Relaxed structures: Rb3RhCl6

In Rb3RhCl6, a fraction x of the Cl atoms was replaced by F. Every composition used one cell of 10 atoms with 6 of these sites, and the atoms and the lattice relaxed.

Rb3RhCl6 (P-3m1), relaxed in HSE06:
{"group": "P-3m1", "cell": {"a": 7.207, "c": 8.02}, "sites": [["Cl", "6i", 0.1532, 0.3064, 0.6716], ["Rb", "1a", 0, 0, 0], ["Rb", "2d", "1/3", "2/3", 0.3728], ["Rh", "1b", 0, 0, 0.5]]}

Rb3RhCl6 (P-3m1), relaxed in PBEsol:
{"group": "P-3m1", "cell": {"a": 7.015, "c": 7.906}, "sites": [["Cl", "6i", 0.1563, 0.3127, 0.6731], ["Rb", "1a", 0, 0, 0], ["Rb", "2d", "1/3", "2/3", 0.368], ["Rh", "1b", 0, 0, 0.5]]}

Rb3RhCl6 (P-3m1), relaxed in r2SCAN:
{"group": "P-3m1", "cell": {"a": 7.098, "c": 7.996}, "sites": [["Cl", "6i", 0.1564, 0.3128, 0.6729], ["Rb", "1a", 0, 0, 0], ["Rb", "2d", "1/3", "2/3", 0.3666], ["Rh", "1b", 0, 0, 0.5]]}

Rb3RhCl5F (Cm), relaxed in PBEsol:
{"group": "Cm", "cell": {"a": 11.78, "b": 7.065, "c": 7.649, "beta": 97.56}, "sites": [["Cl", "2a", 0.3512, 0.5, 0.668], ["Cl", "4b", 0.0903, 0.2344, 0.6824], ["Cl", "4b", 0.4115, 0.2684, 0.3086], ["F", "2a", 0.134, 0, 0.3594], ["Rb", "2a", 0.0324, 0, 0.0211], ["Rb", "2a", 0.1505, 0.5, 0.3588], ["Rb", "2a", 0.3283, 0, 0.6107], ["Rh", "2a", 0, 0, 0.5001]]}

Rb3RhCl5F (Cm), relaxed in r2SCAN:
{"group": "Cm", "cell": {"a": 11.888, "b": 7.13, "c": 7.717, "beta": 98.15}, "sites": [["Cl", "2a", 0.1489, 0, 0.3318], ["Cl", "4b", 0.0901, 0.232, 0.6934], ["Cl", "4b", 0.409, 0.265, 0.3174], ["F", "2a", 0.3676, 0.5, 0.6374], ["Rb", "2a", 0.1702, 0.5, 0.3874], ["Rb", "2a", 0.3502, 0, 0.6445], ["Rb", "2a", 0.4645, 0.5, 0.9774], ["Rh", "2a", 0.0005, 0, 0.4998]]}

Rb3RhCl2F4 (C2/m), unstable to distortion according to a learned potential, relaxed in PBEsol:
{"group": "C2/m", "cell": {"a": 11.206, "b": 6.445, "c": 7.118, "beta": 105.82}, "sites": [["Cl", "4i", 0.1888, 0, 0.7412], ["F", "8j", 0.064, 0.2141, 0.3509], ["Rb", "2a", 0, 0, 0], ["Rb", "4i", 0.1807, 0.5, 0.6184], ["Rh", "2c", 0, 0, 0.5]]}

Rb3RhCl2F4 (C2/m), unstable to distortion according to a learned potential, relaxed in r2SCAN:
{"group": "C2/m", "cell": {"a": 11.099, "b": 6.498, "c": 7.163, "beta": 107.03}, "sites": [["Cl", "4i", 0.1951, 0, 0.7476], ["F", "8j", 0.0635, 0.2138, 0.3526], ["Rb", "2a", 0, 0, 0], ["Rb", "4i", 0.1814, 0.5, 0.6248], ["Rh", "2c", 0, 0, 0.5]]}

Rb3RhClF5 (Cm), relaxed in PBEsol:
{"group": "Cm", "cell": {"a": 10.957, "b": 6.308, "c": 6.961, "beta": 99.41}, "sites": [["Cl", "2a", 0.3205, 0.5, 0.2698], ["F", "2a", 0.157, 0, 0.6884], ["F", "4b", 0.0713, 0.2197, 0.3451], ["F", "4b", 0.4361, 0.28, 0.6606], ["Rb", "2a", 0.027, 0, 0.9956], ["Rb", "2a", 0.1667, 0.5, 0.6324], ["Rb", "2a", 0.314, 0, 0.4056], ["Rh", "2a", 0.4999, 0.5, 0.497]]}

Rb3RhClF5 (Cm), relaxed in r2SCAN:
{"group": "Cm", "cell": {"a": 10.828, "b": 6.338, "c": 7.007, "beta": 100.55}, "sites": [["Cl", "2a", 0.1861, 0, 0.7406], ["F", "2a", 0.3413, 0.5, 0.3108], ["F", "4b", 0.0659, 0.2185, 0.3398], ["F", "4b", 0.4304, 0.2795, 0.6519], ["Rb", "2a", 0.1836, 0.5, 0.6003], ["Rb", "2a", 0.3266, 0, 0.3598], ["Rb", "2a", 0.468, 0.5, 0.002], ["Rh", "2a", 0.0019, 0, 0.5032]]}

Rb3RhF6 (P-3m1), relaxed in PBEsol:
{"group": "P-3m1", "cell": {"a": 6.094, "c": 6.841}, "sites": [["F", "6i", 0.1518, 0.3035, 0.6714], ["Rb", "1a", 0, 0, 0], ["Rb", "2d", "1/3", "2/3", 0.3813], ["Rh", "1b", 0, 0, 0.5]]}

Rb3RhF6 (P-3m1), relaxed in r2SCAN:
{"group": "P-3m1", "cell": {"a": 6.084, "c": 6.898}, "sites": [["F", "6i", 0.1524, 0.3047, 0.6706], ["Rb", "1a", 0, 0, 0], ["Rb", "2d", "1/3", "2/3", 0.3766], ["Rh", "1b", 0, 0, 0.5]]}
